Relaxed structures from a DFT study of an O vacancy holding one H in amorphous In-Ga oxide (In:Ga = 1:5)

They can include metastable forms and reference structures, such as a clean host or a free molecule. Learned potentials proposed many of the starting structures, and made any amorphous part.

A periodic cell (Ga60HIn12O107, charge -1), relaxed in r2SCAN:
180
Lattice="12.9709 0 0 0 12.9709 0 0 0 12.9709" pbc="T T T"
O 8.431 0.285 0.009
O 5.859 1.8 0.005
Ga 6.57 12.872 0.095
O 7.51 8.248 0.152
O 9.217 10.686 0.222
Ga 4.01 1.256 0.332
Ga 0.242 3.086 0.34
O 6.271 5.266 0.364
O 12.846 6.238 0.376
O 2.446 7.586 0.406
Ga 11.825 7.759 0.375
O 12.713 9.372 0.386
Ga 9.122 1.947 0.587
Ga 4.697 6.262 0.553
O 0.066 11.861 0.611
O 2.906 12.856 0.647
O 10.23 5.443 0.671
Ga 1.177 0.34 0.758
O 1.678 4.225 0.786
O 8.02 3.33 1.072
In 5.936 3.408 1.47
Ga 5.066 10.986 1.54
O 11.951 3.65 1.56
O 5.501 12.798 1.729
O 0.493 1.654 1.846
O 3.885 2.322 1.885
Ga 11.884 5.492 1.934
O 3.413 10.298 1.893
Ga 0.035 10.469 1.975
Ga 9.591 10.711 2.008
O 4.341 4.927 2.127
O 5.027 7.415 2.081
O 9.964 1.713 2.221
Ga 2.799 3.799 2.217
In 8.925 4.836 2.174
O 11.282 7.46 2.151
In 7.016 8.283 2.262
In 2.839 8.312 2.358
Ga 11.81 2.086 2.628
O 11.293 10.736 2.698
O 8.307 6.726 2.78
O 0.888 9.001 2.83
O 8.934 9.213 2.818
O 6.253 10.199 2.763
O 8.71 12.045 2.983
O 0.325 6.025 3.137
O 1.061 11.644 3.107
O 6.28 2.389 3.246
In 4.883 0.907 3.469
O 10.62 5.227 3.477
Ga 9.855 7.661 3.524
O 11.54 0.404 3.55
Ga 4.761 6.266 3.616
Ga 2.742 10.974 3.573
Ga 9.689 0.501 3.742
O 2.985 6.78 3.746
Ga 12.776 7.748 3.663
Ga 7.264 11.242 3.903
O 2.128 3.929 3.964
O 7.799 4.507 3.985
Ga 0.164 12.829 4.208
O 12.124 2.863 4.315
O 3.543 12.477 4.278
O 6.26 7.432 4.517
O 11.311 8.463 4.505
O 1.319 1.17 4.647
Ga 7.292 2.918 4.645
Ga 1.574 5.764 4.573
O 6.33 12.655 4.66
O 8.724 1.674 4.832
In 10.931 10.474 4.771
Ga 11.332 4.391 4.919
Ga 7.601 6.135 4.855
O 3.924 2.048 5.038
O 5.042 5.112 5.029
Ga 0.86 2.914 5.113
O 9.167 7.095 5.255
O 0.716 7.314 5.338
Ga 3.663 9.579 5.339
O 7.852 10.235 5.327
Ga 3.824 3.791 5.509
O 12.42 11.771 5.593
O 9.777 12.319 5.569
Ga 2.883 0.61 5.694
O 0.044 4.787 5.683
O 1.911 10.173 5.827
O 2.588 5.171 6.168
O 5.153 10.286 6.236
O 6.706 2.302 6.324
In 6.644 8.794 6.315
Ga 5.667 12.046 6.306
Ga 8.018 0.928 6.39
O 3.321 8.119 6.435
O 10.342 4.239 6.515
O 7.781 5.492 6.625
Ga 1.451 8.448 6.6
O 10.241 9.858 6.621
O 1.589 2.639 6.852
Ga 9.575 6.071 6.87
Ga 8.723 10.97 6.912
Ga 0.796 11.169 6.937
Ga 11.116 12.673 6.902
O 1.743 12.759 6.887
O 4.341 0.122 6.982
O 11.68 1.485 7.022
In 4.22 6.324 6.957
O 11.325 6.798 7.053
Ga 12.942 5.927 7.175
O 7.322 12.387 7.183
O 12.924 9.473 7.258
O 4.41 3.824 7.362
Ga 11.313 8.6 7.384
Ga 10.467 2.733 7.606
O 5.889 7.353 7.598
O 9.02 1.522 7.836
Ga 5.884 2.888 7.903
In 0.62 1.115 8.048
O 1.079 7.194 7.999
O 7.74 9.751 7.959
O 12.526 12.11 8.136
In 2.317 4.11 8.176
O 9.886 11.943 8.239
H 1.989 10.494 8.429
O 0.164 4.715 8.584
In 7.171 6.079 8.595
O 9.162 6.685 8.656
Ga 3.955 0.239 8.795
O 7.163 3.943 8.787
O 3.387 5.847 8.873
O 5.23 1.614 9.12
O 11.064 8.8 9.227
O 2.339 0.91 9.344
Ga 8.916 0.272 9.36
O 10.33 3.148 9.425
In 11.625 10.821 9.447
Ga 2.094 6.952 9.532
O 4.024 11.573 9.629
Ga 7.693 10.078 9.724
O 12.907 1.865 9.856
Ga 8.508 3.241 9.861
Ga 2.413 10.456 9.982
Ga 10.108 7.466 10.139
O 2.255 3.653 10.208
O 7.776 1.611 10.3
Ga 12.69 5.105 10.336
O 2.639 8.508 10.278
O 8.298 11.706 10.398
O 6.073 9.683 10.534
O 10.316 0.477 10.625
O 10.991 5.839 10.647
O 6.632 6.508 10.607
O 0.606 10.743 10.572
O 8.545 8.688 10.667
Ga 1.706 1.913 10.761
Ga 11.325 2.089 10.768
Ga 5.955 1.744 10.872
O 1.108 6.197 10.936
O 5.581 3.677 11.012
O 8.547 4.475 11.246
Ga 5.012 11.141 11.221
Ga 3.746 3.909 11.283
O 11.023 11.031 11.413
O 5.663 12.925 11.38
Ga 6.484 8.135 11.528
Ga 6.814 4.972 11.614
O 12.313 3.841 11.66
O 3.418 2.135 11.799
O 3.34 10.4 11.774
Ga 9.514 12.103 11.823
Ga 10.377 4.597 12.041
Ga 3.281 8.588 12.018
O 10.528 8.015 12.088
Ga 12.705 10.765 12.152
O 0.741 1.557 12.314
O 10.249 2.639 12.264
O 3.499 5.406 12.312
O 4.888 7.796 12.381
Ga 9.05 8.992 12.465
Ga 1.64 5.943 12.77
O 5.981 10.992 12.926

A periodic cell (Ga60HIn12O107, charge -1), relaxed in HSE06:
180
Lattice="12.9709 0 0 0 12.9709 0 0 0 12.9709" pbc="T T T"
O 8.426 0.292 0.004
O 5.851 1.809 0.008
O 7.508 8.262 0.143
Ga 6.563 12.892 0.094
O 9.245 10.688 0.218
Ga 4.003 1.274 0.33
Ga 0.245 3.084 0.344
O 6.263 5.233 0.344
O 12.85 6.245 0.387
O 2.458 7.584 0.407
Ga 11.808 7.75 0.383
O 12.667 9.376 0.401
Ga 9.132 1.946 0.594
Ga 4.706 6.244 0.557
O 0.091 11.847 0.615
O 2.907 12.874 0.646
Ga 1.177 0.342 0.744
O 10.231 5.426 0.674
O 1.675 4.228 0.796
O 8.033 3.315 1.121
In 5.946 3.4 1.471
Ga 5.085 10.993 1.54
O 11.96 3.644 1.563
O 5.509 12.804 1.735
O 0.481 1.641 1.834
O 3.885 2.331 1.884
Ga 11.887 5.483 1.94
O 3.439 10.291 1.894
Ga 0.024 10.468 1.986
Ga 9.593 10.711 2.009
O 4.353 4.928 2.127
O 5.045 7.405 2.077
O 9.988 1.674 2.21
Ga 2.809 3.81 2.218
In 8.931 4.844 2.183
O 11.273 7.44 2.155
In 7.023 8.277 2.249
In 2.836 8.318 2.35
Ga 11.818 2.083 2.636
O 6.271 10.191 2.747
O 11.288 10.755 2.711
O 8.306 6.726 2.776
O 0.887 8.993 2.809
O 8.936 9.204 2.793
O 8.711 12.034 2.99
O 1.054 11.627 3.129
O 0.317 6.028 3.15
O 6.251 2.408 3.26
In 4.877 0.913 3.467
O 10.626 5.19 3.467
Ga 9.858 7.672 3.514
O 11.547 0.419 3.585
Ga 4.763 6.274 3.615
Ga 2.754 10.984 3.552
Ga 9.696 0.486 3.743
O 2.987 6.789 3.726
Ga 12.782 7.751 3.664
Ga 7.261 11.235 3.902
O 2.134 3.939 3.964
O 7.803 4.508 3.992
Ga 0.17 12.828 4.221
O 12.147 2.873 4.317
O 3.533 12.493 4.262
O 6.273 7.431 4.528
O 11.317 8.486 4.478
Ga 7.295 2.916 4.637
Ga 1.577 5.777 4.577
O 6.305 12.637 4.643
O 1.32 1.171 4.655
O 8.705 1.649 4.821
In 10.949 10.481 4.784
Ga 11.346 4.392 4.92
Ga 7.618 6.141 4.853
O 3.915 2.052 5.047
O 5.024 5.128 5.032
Ga 0.877 2.919 5.11
O 9.205 7.064 5.23
O 0.726 7.334 5.333
Ga 3.635 9.592 5.35
O 7.829 10.227 5.33
Ga 3.825 3.798 5.51
O 12.422 11.773 5.606
O 9.791 12.299 5.562
Ga 2.881 0.605 5.691
O 0.045 4.808 5.687
O 1.911 10.169 5.888
O 2.587 5.173 6.166
O 5.14 10.284 6.223
O 6.713 2.318 6.324
In 6.617 8.801 6.322
Ga 5.662 12.042 6.293
Ga 8.008 0.939 6.395
O 3.318 8.11 6.418
O 10.357 4.238 6.515
O 7.801 5.515 6.626
Ga 1.444 8.451 6.615
O 10.228 9.841 6.61
O 1.564 2.656 6.862
Ga 9.59 6.073 6.865
Ga 8.72 10.966 6.901
Ga 0.784 11.179 6.949
Ga 11.108 12.668 6.912
O 1.729 12.771 6.888
O 4.329 0.099 6.979
O 11.674 1.474 7.039
In 4.21 6.33 6.954
O 11.329 6.81 7.061
Ga 12.937 5.929 7.185
O 7.318 12.389 7.152
O 12.913 9.482 7.284
O 4.404 3.828 7.36
Ga 11.306 8.609 7.396
Ga 10.467 2.731 7.603
O 5.891 7.335 7.585
O 9.023 1.52 7.828
Ga 5.878 2.899 7.901
In 0.616 1.121 8.05
O 1.073 7.199 8.002
O 7.722 9.762 7.955
O 12.519 12.109 8.15
In 2.315 4.116 8.169
O 9.876 11.941 8.228
H 1.999 10.486 8.452
O 0.17 4.735 8.597
In 7.185 6.088 8.584
O 9.169 6.69 8.656
Ga 3.945 0.235 8.791
O 7.16 3.955 8.781
O 3.37 5.853 8.856
O 5.223 1.613 9.103
O 11.06 8.806 9.237
O 2.332 0.909 9.341
Ga 8.923 0.269 9.352
O 10.319 3.144 9.419
Ga 2.082 6.947 9.534
In 11.667 10.8 9.459
O 4.02 11.582 9.644
Ga 7.695 10.079 9.72
O 12.902 1.86 9.856
Ga 8.5 3.239 9.853
Ga 2.421 10.443 10.002
Ga 10.106 7.468 10.144
O 2.27 3.645 10.188
O 7.765 1.61 10.271
Ga 12.682 5.108 10.347
O 2.64 8.492 10.286
O 8.302 11.706 10.39
O 6.083 9.687 10.543
O 10.299 0.492 10.626
O 6.652 6.507 10.596
O 0.61 10.714 10.596
O 10.983 5.838 10.655
O 8.55 8.696 10.664
Ga 1.704 1.918 10.752
Ga 11.318 2.094 10.762
Ga 5.951 1.741 10.851
O 1.108 6.187 10.943
O 5.572 3.67 10.995
O 8.535 4.454 11.249
Ga 5.018 11.148 11.222
Ga 3.741 3.907 11.281
O 11.037 11.065 11.401
O 5.658 12.939 11.384
Ga 6.488 8.13 11.522
Ga 6.804 4.964 11.593
O 12.307 3.838 11.659
O 3.407 2.144 11.8
O 3.36 10.378 11.77
Ga 9.509 12.111 11.815
Ga 10.369 4.59 12.043
Ga 3.298 8.568 12.014
O 10.515 8.011 12.094
Ga 12.694 10.758 12.166
O 0.748 1.566 12.31
O 10.248 2.64 12.264
O 3.495 5.394 12.321
O 4.896 7.766 12.369
Ga 9.047 9.001 12.46
Ga 1.64 5.944 12.778
O 5.982 11.016 12.922

A periodic cell (Ga60HIn12O107, charge +1), relaxed in r2SCAN:
180
Lattice="12.9709 0 0 0 12.9709 0 0 0 12.9709" pbc="T T T"
O 5.767 1.741 0.032
Ga 0.185 3.321 0.133
O 7.506 8.213 0.098
O 9.161 10.721 0.131
O 5.881 10.968 0.107
Ga 6.505 12.853 0.184
Ga 3.907 1.245 0.347
O 6.242 5.258 0.325
O 12.837 6.22 0.309
Ga 11.848 7.769 0.305
O 12.742 9.382 0.291
O 2.415 7.576 0.359
Ga 9.058 1.992 0.475
Ga 4.679 6.234 0.517
O 12.956 11.881 0.534
O 2.832 12.81 0.6
O 1.687 4.264 0.739
O 10.254 5.369 0.659
Ga 1.112 0.336 0.83
O 7.933 3.346 0.986
In 5.874 3.387 1.453
O 12.094 3.625 1.564
Ga 5.006 10.957 1.745
O 5.455 12.766 1.842
O 3.789 2.289 1.9
Ga 11.879 5.497 1.902
Ga 12.964 10.474 1.904
Ga 9.546 10.768 1.911
O 4.963 7.412 2.015
O 9.887 1.903 2.143
In 8.934 4.755 2.148
O 4.309 4.914 2.105
O 11.296 7.46 2.08
O 0.425 1.266 2.246
Ga 2.757 3.798 2.202
In 6.981 8.237 2.196
In 2.747 8.216 2.315
O 3.484 10.168 2.463
Ga 11.751 2.114 2.601
O 8.911 9.195 2.593
O 11.238 10.746 2.617
O 8.348 6.687 2.779
O 0.853 9.004 2.777
O 6.299 10.152 2.83
O 8.666 12.1 2.895
O 1.01 11.644 3.008
O 0.327 6.044 3.084
O 6.158 2.416 3.268
Ga 9.841 7.737 3.382
O 11.329 0.46 3.545
In 4.827 0.874 3.543
O 10.615 5.236 3.458
Ga 9.533 0.648 3.58
Ga 4.745 6.258 3.587
Ga 12.733 7.764 3.622
O 2.979 6.788 3.779
Ga 0.118 0.053 3.859
Ga 2.514 10.968 3.857
Ga 7.297 11.263 3.895
O 2.116 3.884 3.971
O 7.81 4.454 3.96
O 12.112 2.867 4.305
O 6.263 7.346 4.371
O 11.235 8.499 4.425
O 3.53 12.395 4.373
Ga 1.535 5.734 4.54
Ga 7.178 2.923 4.669
Ga 7.627 6.098 4.731
In 10.789 10.549 4.688
O 6.343 12.613 4.715
O 8.632 1.723 4.764
O 1.246 1.084 4.862
Ga 11.32 4.396 4.906
O 4.981 5.063 5.008
O 3.89 1.966 5.144
Ga 0.817 2.861 5.176
O 8.241 10.296 5.173
O 0.719 7.343 5.266
O 8.959 7.375 5.302
O 1.928 10.198 5.423
O 12.349 11.888 5.372
Ga 3.73 3.739 5.483
O 0.029 4.811 5.651
O 9.662 12.459 5.666
Ga 2.875 0.502 5.781
In 7.202 8.651 6.018
O 2.531 5.15 6.153
O 5.565 10.107 6.192
Ga 8.062 0.89 6.341
O 6.668 2.257 6.337
Ga 1.61 8.505 6.373
Ga 5.738 11.942 6.36
O 10.31 4.334 6.496
Ga 0.7 11.228 6.537
O 7.752 5.59 6.572
O 3.396 8.091 6.57
O 10.477 10.029 6.678
Ga 11.129 12.783 6.787
O 1.552 2.634 6.924
In 4.25 6.18 6.88
Ga 9.565 6.187 6.854
Ga 8.827 11.05 6.939
O 11.692 1.582 7.035
O 11.328 6.902 6.956
O 1.83 12.591 7.031
Ga 12.94 5.989 7.112
O 4.37 12.907 7.068
O 0.22 9.551 7.185
O 7.36 12.383 7.239
Ga 11.533 8.693 7.349
O 4.381 3.851 7.354
O 5.87 7.542 7.443
Ga 4.634 9.117 7.447
Ga 10.436 2.804 7.579
O 8.979 1.605 7.806
Ga 5.841 2.866 7.898
O 1.063 7.27 7.896
O 7.893 9.714 7.893
O 12.491 12.117 7.967
In 0.607 1.058 8.072
In 2.263 4.146 8.202
O 9.893 12.048 8.258
O 0.127 4.784 8.537
In 7.138 6.143 8.538
O 9.128 6.774 8.603
O 7.098 3.998 8.741
Ga 3.89 0.222 8.834
O 3.371 5.915 8.842
H 4.286 9.764 8.754
O 5.169 1.599 9.136
O 11.177 8.859 9.179
Ga 8.834 0.321 9.312
In 11.491 10.965 9.333
O 2.298 0.938 9.374
O 10.293 3.196 9.405
Ga 2.059 7.059 9.426
Ga 7.706 10.091 9.656
Ga 8.451 3.275 9.79
O 3.812 11.609 9.837
O 12.87 1.758 9.941
Ga 10.118 7.565 10.064
O 2.187 3.669 10.234
O 7.722 1.651 10.269
Ga 12.656 5.234 10.263
O 2.557 8.634 10.266
O 8.245 11.727 10.335
Ga 2.381 10.577 10.417
O 6.594 6.511 10.53
O 6.094 9.722 10.547
O 0.604 10.9 10.511
O 10.222 0.506 10.61
O 10.946 5.917 10.578
O 8.551 8.71 10.62
Ga 11.241 2.089 10.713
Ga 1.649 1.915 10.811
Ga 5.916 1.704 10.887
O 1.099 6.296 10.861
O 5.551 3.645 11.018
O 8.511 4.505 11.189
Ga 3.715 3.889 11.265
O 10.972 11.05 11.32
Ga 5.032 11.109 11.351
O 5.703 12.861 11.397
Ga 6.497 8.124 11.481
O 12.285 3.944 11.556
Ga 6.771 4.972 11.569
O 3.375 2.114 11.785
Ga 9.438 12.127 11.768
Ga 10.319 4.659 11.95
Ga 3.296 8.496 11.979
O 3.377 10.33 12.02
O 10.526 8.047 12.054
Ga 12.62 10.796 12.079
O 10.255 2.696 12.224
O 3.482 5.419 12.251
O 4.898 7.742 12.306
Ga 9.038 8.998 12.438
O 0.731 1.674 12.484
Ga 1.636 5.958 12.688
O 8.368 0.307 12.968

A periodic cell (Ga60HIn12O107, charge +1), relaxed in HSE06:
180
Lattice="12.9709 0 0 0 12.9709 0 0 0 12.9709" pbc="T T T"
O 5.755 1.748 0.033
Ga 0.181 3.325 0.137
O 7.504 8.229 0.091
O 9.186 10.723 0.129
O 5.867 10.995 0.108
Ga 6.49 12.87 0.181
Ga 3.895 1.266 0.346
O 6.235 5.219 0.303
O 12.837 6.228 0.321
Ga 11.831 7.764 0.314
O 12.704 9.384 0.299
O 2.429 7.576 0.363
Ga 9.068 1.986 0.483
Ga 4.69 6.215 0.52
O 0.007 11.866 0.529
O 2.829 12.831 0.6
O 10.251 5.357 0.659
Ga 1.107 0.339 0.816
O 1.676 4.273 0.753
O 7.953 3.325 1.054
In 5.884 3.375 1.455
O 12.09 3.616 1.567
Ga 5.011 10.967 1.751
O 3.787 2.303 1.896
Ga 11.877 5.49 1.908
Ga 12.958 10.477 1.904
Ga 9.548 10.766 1.914
O 5.458 12.773 1.852
O 4.987 7.401 2.008
O 9.926 1.816 2.118
O 4.324 4.916 2.106
O 11.283 7.448 2.084
O 0.403 1.237 2.24
Ga 2.768 3.814 2.202
In 8.931 4.784 2.152
In 6.986 8.24 2.187
In 2.745 8.228 2.308
O 3.496 10.165 2.477
Ga 11.757 2.111 2.618
O 8.911 9.191 2.578
O 11.236 10.774 2.626
O 8.343 6.697 2.78
O 0.851 8.999 2.756
O 6.307 10.148 2.814
O 8.666 12.086 2.901
O 1.003 11.63 3.024
O 0.313 6.042 3.096
O 6.129 2.435 3.283
Ga 9.836 7.751 3.387
In 4.826 0.877 3.548
O 10.612 5.217 3.454
O 11.344 0.499 3.636
Ga 9.548 0.617 3.586
Ga 4.747 6.269 3.584
Ga 12.734 7.767 3.614
O 2.979 6.795 3.752
Ga 0.133 0.057 3.863
Ga 2.517 10.973 3.862
Ga 7.292 11.256 3.894
O 2.126 3.898 3.97
O 7.819 4.458 3.969
O 12.144 2.898 4.302
O 6.271 7.346 4.379
O 11.24 8.517 4.402
O 3.519 12.412 4.362
Ga 1.536 5.748 4.542
Ga 7.189 2.919 4.656
Ga 7.631 6.099 4.74
In 10.841 10.561 4.698
O 6.315 12.589 4.707
O 8.608 1.681 4.752
O 1.26 1.095 4.854
Ga 11.336 4.41 4.908
O 4.967 5.088 5.013
O 3.888 1.975 5.15
Ga 0.838 2.87 5.17
O 0.736 7.368 5.245
O 8.202 10.283 5.18
O 8.963 7.372 5.296
O 1.944 10.208 5.434
O 12.377 11.884 5.387
Ga 3.738 3.75 5.48
O 9.691 12.413 5.65
O 0.032 4.841 5.658
Ga 2.877 0.508 5.777
In 7.184 8.65 6.015
O 2.531 5.152 6.148
O 5.553 10.097 6.223
Ga 8.039 0.902 6.347
O 6.676 2.279 6.337
Ga 1.613 8.512 6.37
Ga 5.734 11.93 6.358
O 10.326 4.336 6.495
O 7.773 5.601 6.578
O 3.391 8.091 6.595
Ga 0.718 11.233 6.551
O 10.478 10.013 6.663
Ga 11.134 12.773 6.786
O 1.528 2.649 6.931
In 4.234 6.182 6.883
Ga 9.574 6.199 6.852
Ga 8.832 11.04 6.917
O 11.687 1.568 7.047
O 11.332 6.916 6.958
O 1.825 12.616 7.031
Ga 12.932 5.992 7.127
O 4.363 12.889 7.067
O 0.229 9.556 7.183
O 7.364 12.38 7.212
O 4.378 3.863 7.35
O 5.871 7.519 7.44
Ga 11.543 8.702 7.357
Ga 4.641 9.097 7.472
Ga 10.437 2.801 7.57
O 8.989 1.594 7.791
Ga 5.832 2.878 7.896
O 1.053 7.277 7.894
O 7.89 9.72 7.888
O 12.493 12.114 7.978
In 0.6 1.064 8.077
In 2.255 4.152 8.194
O 9.897 12.039 8.248
In 7.155 6.146 8.532
O 0.131 4.803 8.554
O 9.137 6.778 8.603
O 7.095 4.006 8.738
Ga 3.873 0.214 8.827
O 3.348 5.915 8.829
H 4.312 9.707 8.805
O 5.153 1.597 9.117
O 11.178 8.872 9.182
Ga 8.841 0.315 9.299
In 11.49 10.972 9.336
O 2.284 0.927 9.379
O 10.28 3.188 9.394
Ga 2.042 7.056 9.425
Ga 7.711 10.09 9.65
Ga 8.443 3.27 9.784
O 3.805 11.602 9.835
O 12.861 1.761 9.944
Ga 10.121 7.572 10.065
O 7.707 1.646 10.232
O 2.197 3.659 10.213
Ga 12.649 5.239 10.279
O 2.555 8.62 10.273
O 8.251 11.726 10.323
Ga 2.385 10.56 10.423
O 6.613 6.511 10.52
O 0.612 10.875 10.524
O 10.205 0.516 10.608
O 10.938 5.918 10.585
O 8.56 8.718 10.615
O 6.109 9.726 10.559
Ga 11.229 2.089 10.706
Ga 1.643 1.92 10.806
Ga 5.91 1.699 10.86
O 1.099 6.29 10.87
O 5.538 3.635 10.997
O 8.497 4.483 11.193
Ga 3.707 3.889 11.261
Ga 5.033 11.113 11.347
O 10.983 11.084 11.311
O 5.689 12.872 11.395
Ga 6.756 4.962 11.544
Ga 6.498 8.12 11.478
O 12.28 3.949 11.564
O 3.359 2.126 11.788
Ga 9.427 12.133 11.762
Ga 10.308 4.655 11.951
Ga 3.31 8.479 11.974
O 3.394 10.31 12.011
O 10.517 8.046 12.058
Ga 12.616 10.787 12.079
O 10.245 2.697 12.215
O 3.476 5.405 12.265
O 4.903 7.71 12.29
Ga 9.036 9.006 12.432
O 0.731 1.684 12.483
Ga 1.634 5.962 12.7
O 8.354 0.313 12.957

A periodic cell (Ga60HIn12O107, charge +1), relaxed in r2SCAN:
180
Lattice="12.9709 0 0 0 12.9709 0 0 0 12.9709" pbc="T T T"
O 8.393 0.275 0.008
O 5.863 1.8 0.079
Ga 0.274 3.245 0.127
O 7.535 8.268 0.115
O 5.783 10.962 0.07
O 9.19 10.681 0.16
Ga 6.533 12.856 0.198
O 12.857 6.173 0.328
O 2.406 7.67 0.289
Ga 11.825 7.692 0.327
O 12.729 9.293 0.288
Ga 4.015 1.244 0.36
O 6.282 5.326 0.359
Ga 9.051 1.983 0.486
Ga 4.703 6.288 0.511
O 0.249 11.722 0.46
O 1.739 4.247 0.709
O 10.3 5.342 0.661
O 2.98 12.786 0.714
Ga 1.227 0.259 0.825
O 7.981 3.383 1
In 5.922 3.45 1.482
O 12.149 3.533 1.529
Ga 4.948 11.019 1.718
O 5.526 12.79 1.847
O 3.837 2.315 1.898
Ga 11.9 5.399 1.897
Ga 0.051 10.414 1.871
Ga 9.563 10.746 1.941
O 4.988 7.449 2.037
O 9.907 1.803 2.119
In 8.898 4.858 2.142
O 4.322 4.959 2.102
O 11.277 7.426 2.115
O 0.385 1.121 2.201
Ga 2.797 3.82 2.195
In 7.006 8.32 2.224
In 2.776 8.226 2.279
O 3.471 10.199 2.499
O 11.294 10.769 2.549
Ga 11.75 2.043 2.575
O 8.326 6.779 2.698
O 0.883 8.962 2.771
O 6.253 10.199 2.78
O 8.93 9.29 2.852
O 8.661 12.065 2.944
O 0.341 5.989 3.055
O 0.997 11.551 3.119
O 6.233 2.433 3.262
O 10.639 5.1 3.393
In 4.837 0.942 3.511
Ga 9.849 7.716 3.475
O 11.318 0.416 3.603
Ga 9.525 0.622 3.592
Ga 4.766 6.32 3.603
Ga 12.738 7.712 3.563
O 2.996 6.836 3.792
Ga 0.115 0.026 3.856
O 2.102 3.913 3.934
O 7.732 4.569 3.934
Ga 2.561 11.016 3.928
Ga 7.235 11.273 3.889
O 12.137 2.809 4.267
O 11.329 8.518 4.439
O 3.555 12.46 4.406
Ga 1.563 5.716 4.51
O 6.244 7.485 4.486
In 10.909 10.546 4.625
Ga 7.248 2.988 4.654
O 6.314 12.683 4.677
O 1.255 1.101 4.791
O 8.692 1.756 4.778
Ga 7.585 6.192 4.825
Ga 11.312 4.312 4.875
O 3.859 2.08 5.015
O 5.033 5.162 5.019
Ga 0.845 2.869 5.137
O 9.206 7.066 5.168
O 0.711 7.269 5.207
O 7.685 10.282 5.367
O 12.358 11.872 5.404
Ga 3.844 3.818 5.481
O 2.14 10.262 5.631
O 0.039 4.717 5.651
O 9.611 12.376 5.655
Ga 2.84 0.651 5.763
O 2.571 5.17 6.146
Ga 8.092 0.926 6.348
O 6.731 2.315 6.325
In 6.479 8.872 6.318
Ga 5.68 12.184 6.341
O 10.353 4.237 6.495
Ga 1.422 8.27 6.507
O 10.286 9.93 6.519
O 7.761 5.546 6.588
Ga 0.662 11.199 6.59
O 5.05 10.462 6.71
Ga 9.571 6.083 6.806
Ga 11.074 12.707 6.824
O 1.623 2.514 6.901
O 11.324 6.803 6.944
O 3.227 8.222 6.861
Ga 8.706 10.99 6.884
O 4.354 0.302 6.987
In 4.185 6.311 6.972
O 0.072 9.46 7.015
O 1.828 12.586 6.976
O 11.718 1.479 7.076
Ga 12.838 5.787 7.173
Ga 11.359 8.624 7.224
O 7.311 12.462 7.242
O 4.43 3.842 7.328
Ga 3.322 10.062 7.271
Ga 10.496 2.74 7.605
O 5.83 7.382 7.59
O 9.031 1.557 7.831
Ga 5.93 2.948 7.885
O 7.743 9.747 7.93
O 0.937 7.093 7.957
O 12.484 12.02 7.979
In 0.642 0.959 8.111
In 2.325 4.029 8.158
O 9.865 11.944 8.248
O 0.113 4.574 8.549
In 7.185 6.134 8.566
O 9.184 6.691 8.596
H 5.124 11.173 8.699
Ga 4.055 0.417 8.791
O 7.184 4.001 8.781
O 3.345 5.766 8.861
O 11.11 8.802 9.079
O 5.247 1.765 9.185
Ga 8.868 0.276 9.332
O 10.357 3.148 9.426
Ga 2.009 6.838 9.448
In 11.496 10.86 9.365
O 4.733 11.734 9.384
O 2.392 0.673 9.479
Ga 7.743 10.079 9.692
Ga 2.305 10.214 9.709
Ga 8.514 3.25 9.832
O 12.957 1.645 9.971
Ga 10.142 7.489 10.044
O 2.271 3.536 10.187
O 2.532 8.378 10.217
O 7.775 1.63 10.309
Ga 12.637 5.075 10.263
O 0.573 10.599 10.346
O 8.27 11.713 10.393
O 6.132 9.695 10.546
O 10.283 0.458 10.603
O 10.974 5.829 10.594
O 6.636 6.531 10.583
O 8.615 8.698 10.6
Ga 11.309 2.043 10.734
Ga 1.758 1.807 10.825
Ga 5.979 1.765 10.95
O 1.073 6.108 10.878
O 5.59 3.688 11.077
O 8.539 4.497 11.214
Ga 3.743 3.898 11.273
Ga 5.098 11.14 11.259
O 3.359 10.416 11.393
O 11.053 11.027 11.373
Ga 6.496 8.135 11.521
O 5.622 12.942 11.49
O 12.31 3.789 11.556
Ga 6.816 5 11.609
O 3.458 2.107 11.811
Ga 9.506 12.098 11.799
Ga 3.292 8.602 11.877
Ga 10.324 4.6 11.976
O 10.542 7.972 12.034
Ga 12.761 10.655 12.008
O 10.234 2.648 12.207
O 3.509 5.455 12.239
O 4.876 7.849 12.348
Ga 9.086 8.977 12.405
O 0.853 1.598 12.498
Ga 1.658 5.975 12.696
